Relaxed crystal structures

RaFe2Se4 (I4/m), relaxed in r2SCAN+rVV10:
{"group": "I4/m", "cell": {"a": 8.113, "c": 5.514}, "sites": [["Ra", "2a", 0, 0, 0], ["Fe", "4d", 0, 0.5, 0.25], ["Se", "8h", 0.2025, 0.3825, 0]]}
